Relaxed structures from a DFT study of SiH2I2 adsorbed on Si(100)-(2×1), with one F on each dimer atom

They can include metastable forms and reference structures, such as a clean host or a free molecule. Learned potentials proposed many of the starting structures, and made any amorphous part.

A slab (F8H18I2Si57), relaxed in r2SCAN+rVV10 with the first 32 atoms held:
85
Lattice="10.8715 0 0 0 10.8715 0 0 0 31" pbc="T T F"
H 0.805 0.805 5.004
H 6.24 0.804 5
H 1.912 1.912 5.004
H 7.35 1.914 5
H 3.523 3.523 5.004
H 8.957 3.522 5
H 4.63 4.63 5.004
H 10.068 4.632 5
H 0.804 6.24 5
H 6.241 6.241 5.004
H 7.348 7.348 5.004
H 1.914 7.35 5
H 3.522 8.957 5
H 8.959 8.959 5.004
H 4.632 10.068 5
H 10.066 10.066 5.004
Si 0 0 5.927
Si 5.436 0 5.927
Si 2.718 2.718 5.927
Si 8.154 2.718 5.927
Si 0 5.436 5.927
Si 5.436 5.436 5.927
Si 2.718 8.154 5.927
Si 8.154 8.154 5.927
Si 4.077 1.359 7.286
Si 9.513 1.359 7.286
Si 1.359 4.077 7.286
Si 6.795 4.077 7.286
Si 4.077 6.795 7.286
Si 9.513 6.795 7.286
Si 1.359 9.513 7.286
Si 6.795 9.513 7.286
Si 8.133 0.024 8.643
Si 5.456 2.706 8.644
Si 10.848 2.739 8.643
Si 8.166 5.416 8.644
Si 2.701 5.456 8.645
Si 0.028 8.133 8.639
Si 5.416 8.171 8.645
Si 2.739 10.844 8.64
Si 1.356 1.35 9.917
Si 4.083 4.086 9.94
Si 6.786 6.789 9.94
Si 9.522 9.516 9.916
Si 6.795 1.369 10.069
Si 9.502 4.077 10.069
Si 1.365 6.797 10.072
Si 4.076 9.507 10.073
Si 2.723 2.699 11.232
Si 8.173 8.15 11.232
Si 10.869 0.003 11.255
Si 5.422 5.449 11.297
Si 5.436 0.006 11.449
Si 10.866 5.436 11.448
Si 8.142 2.729 11.477
Si 2.725 8.146 11.48
Si 9.565 1.306 12.73
Si 4.02 1.415 12.722
Si 1.413 4.001 12.676
Si 9.457 6.852 12.721
Si 6.872 9.459 12.677
Si 1.302 9.57 12.723
Si 6.726 4.145 12.764
Si 4.125 6.747 12.8
Si 2.215 0.502 13.926
Si 0.507 2.219 13.918
Si 3.172 4.905 13.937
Si 5.967 7.7 13.936
Si 10.371 8.656 13.926
Si 8.653 10.364 13.921
Si 4.916 3.212 13.958
Si 7.66 5.956 13.956
F 2.6 0.105 15.431
F 0.129 2.631 15.419
F 5.317 2.734 15.433
F 2.547 5.224 15.384
F 8.138 5.556 15.432
F 5.648 8.32 15.382
F 10.772 8.264 15.43
F 8.244 10.744 15.422
H 3.118 7.762 15.947
I 5.201 5.674 17.311
Si 3.399 7.351 17.338
H 2.224 6.726 17.973
I 4.047 9.319 18.601

A slab (F8H18I2Si57), relaxed in r2SCAN+rVV10 with the first 32 atoms held:
85
Lattice="10.8715 0 0 0 10.8715 0 0 0 31" pbc="T T F"
H 0.805 0.805 5.004
H 6.24 0.804 5
H 1.912 1.912 5.004
H 7.35 1.914 5
H 3.523 3.523 5.004
H 8.957 3.522 5
H 4.63 4.63 5.004
H 10.068 4.632 5
H 0.804 6.24 5
H 6.241 6.241 5.004
H 7.348 7.348 5.004
H 1.914 7.35 5
H 3.522 8.957 5
H 8.959 8.959 5.004
H 4.632 10.068 5
H 10.066 10.066 5.004
Si 0 0 5.927
Si 5.436 0 5.927
Si 2.718 2.718 5.927
Si 8.154 2.718 5.927
Si 0 5.436 5.927
Si 5.436 5.436 5.927
Si 2.718 8.154 5.927
Si 8.154 8.154 5.927
Si 4.077 1.359 7.286
Si 9.513 1.359 7.286
Si 1.359 4.077 7.286
Si 6.795 4.077 7.286
Si 4.077 6.795 7.286
Si 9.513 6.795 7.286
Si 1.359 9.513 7.286
Si 6.795 9.513 7.286
Si 8.138 0.019 8.644
Si 5.454 2.702 8.643
Si 10.854 2.735 8.641
Si 8.172 5.418 8.64
Si 2.699 5.458 8.645
Si 0.023 8.134 8.645
Si 5.412 8.172 8.641
Si 2.736 10.849 8.641
Si 1.358 1.352 9.93
Si 4.079 4.083 9.935
Si 6.789 6.793 9.927
Si 9.52 9.514 9.935
Si 6.795 1.36 10.063
Si 9.52 4.084 10.06
Si 1.365 6.801 10.076
Si 4.064 9.501 10.068
Si 2.715 2.716 11.249
Si 8.151 8.152 11.246
Si 5.433 5.446 11.271
Si 0.011 10.864 11.273
Si 8.162 2.726 11.441
Si 5.426 10.863 11.438
Si 0.006 5.441 11.459
Si 2.715 8.152 11.491
Si 9.571 1.321 12.713
Si 4.018 1.4 12.705
Si 1.419 4.021 12.724
Si 6.758 4.134 12.716
Si 9.456 6.855 12.719
Si 6.835 9.454 12.702
Si 4.133 6.738 12.768
Si 1.303 9.567 12.776
Si 2.218 0.524 13.947
Si 0.497 2.228 13.933
Si 4.967 3.183 13.896
Si 3.258 4.876 13.916
Si 7.663 5.937 13.931
Si 5.958 7.655 13.942
Si 10.307 8.691 13.919
Si 8.618 10.404 13.893
F 0.092 2.631 15.429
F 5.347 2.795 15.402
F 8.072 5.549 15.432
F 8.23 10.781 15.401
F 2.64 0.197 15.456
F 2.929 5.115 15.465
F 5.63 8.076 15.452
F 10.522 8.354 15.474
H 0.392 5.809 15.956
I 2.529 7.964 17.116
Si 0.744 6.295 17.308
H 10.462 6.932 17.968
I 1.437 4.379 18.636

A slab (F8H18I2Si57), relaxed in r2SCAN+rVV10 with the first 32 atoms held:
85
Lattice="10.8715 0 0 0 10.8715 0 0 0 31" pbc="T T F"
H 0.805 0.805 5.004
H 6.24 0.804 5
H 1.912 1.912 5.004
H 7.35 1.914 5
H 3.523 3.523 5.004
H 8.957 3.522 5
H 4.63 4.63 5.004
H 10.068 4.632 5
H 0.804 6.24 5
H 6.241 6.241 5.004
H 7.348 7.348 5.004
H 1.914 7.35 5
H 3.522 8.957 5
H 8.959 8.959 5.004
H 4.632 10.068 5
H 10.066 10.066 5.004
Si 0 0 5.927
Si 5.436 0 5.927
Si 2.718 2.718 5.927
Si 8.154 2.718 5.927
Si 0 5.436 5.927
Si 5.436 5.436 5.927
Si 2.718 8.154 5.927
Si 8.154 8.154 5.927
Si 4.077 1.359 7.286
Si 9.513 1.359 7.286
Si 1.359 4.077 7.286
Si 6.795 4.077 7.286
Si 4.077 6.795 7.286
Si 9.513 6.795 7.286
Si 1.359 9.513 7.286
Si 6.795 9.513 7.286
Si 8.134 0.018 8.641
Si 5.454 2.698 8.643
Si 10.856 2.733 8.643
Si 8.17 5.419 8.641
Si 2.702 5.456 8.641
Si 0.024 8.136 8.642
Si 5.41 8.181 8.643
Si 2.737 10.849 8.646
Si 1.361 1.352 9.938
Si 4.078 4.079 9.933
Si 6.791 6.805 9.924
Si 9.518 9.516 9.928
Si 6.779 1.342 10.064
Si 9.512 4.075 10.058
Si 1.378 6.809 10.065
Si 4.072 9.513 10.084
Si 8.152 8.163 11.248
Si 2.731 2.704 11.259
Si 5.429 5.456 11.253
Si 0.003 10.863 11.272
Si 8.143 2.703 11.43
Si 0.015 5.444 11.426
Si 2.724 8.158 11.495
Si 5.427 10.864 11.487
Si 9.54 1.3 12.715
Si 1.416 4.03 12.691
Si 6.735 4.12 12.678
Si 9.479 6.852 12.685
Si 6.848 9.443 12.743
Si 4.015 1.409 12.766
Si 4.143 6.74 12.773
Si 1.303 9.572 12.772
Si 2.155 0.565 13.938
Si 0.454 2.261 13.889
Si 4.953 3.232 13.923
Si 3.217 4.907 13.925
Si 7.711 5.881 13.872
Si 6.021 7.582 13.923
Si 10.347 8.648 13.936
Si 8.644 10.367 13.937
F 0.073 2.658 15.395
F 2.785 5.213 15.437
F 8.127 5.509 15.375
F 10.665 8.221 15.448
F 4.94 10.352 15.43
F 8.262 10.751 15.447
F 2.388 0.336 15.511
F 5.831 7.822 15.501
I 5.663 2.878 16.244
I 2.902 8.231 16.993
Si 4.596 9.975 16.957
H 4.048 0.295 17.622
H 5.836 9.493 17.585
